Relaxed crystal structures

Ga2Te5 (C2/m), relaxed in r2SCAN+rVV10:
{"group": "C2/m", "cell": {"a": 16.159, "b": 4.172, "c": 9.955, "beta": 138.1}, "sites": [["Ga", "4i", 0.3773, 0, 0.1592], ["Te", "2a", 0, 0, 0], ["Te", "4i", 0.5915, 0, 0.3056], ["Te", "4i", 0.8181, 0, 0.2446]]}

Ga2Te5 (P4/mcc), relaxed in r2SCAN+rVV10:
{"group": "P4/mcc", "cell": {"a": 7.998, "c": 7.086}, "sites": [["Ga", "4f", 0, 0.5, 0.25], ["Te", "2b", 0, 0, 0], ["Te", "8m", 0.1833, 0.3297, 0]]}

GaTe (I4/mcm), relaxed in r2SCAN+rVV10:
{"group": "I4/mcm", "cell": {"a": 8.132, "c": 6.693}, "sites": [["Ga", "4a", 0, 0, 0.25], ["Ga", "4b", 0, 0.5, 0.25], ["Te", "8h", 0.1779, 0.6779, 0]]}

Ga2Te3 (I-42d), relaxed in r2SCAN+rVV10:
{"group": "I-42d", "cell": {"a": 5.939, "c": 35.024}, "sites": [["Ga", "4a", 0, 0, 0], ["Ga", "4b", 0, 0, 0.5], ["Ga", "8c", 0, 0, 0.1623], ["Te", "8d", 0.7214, 0.25, 0.125], ["Te", "16e", 0.2689, 0.2316, 0.0459]]}

Ga2Te5 (Pnnm), relaxed in r2SCAN+rVV10:
{"group": "Pnnm", "cell": {"a": 6.839, "b": 16.417, "c": 4.109}, "sites": [["Ga", "4g", 0.1301, 0.2127, 0.5], ["Te", "2a", 0, 0, 0], ["Te", "4g", 0.7409, 0.1944, 0.5], ["Te", "4g", 0.2767, 0.0679, 0.5]]}
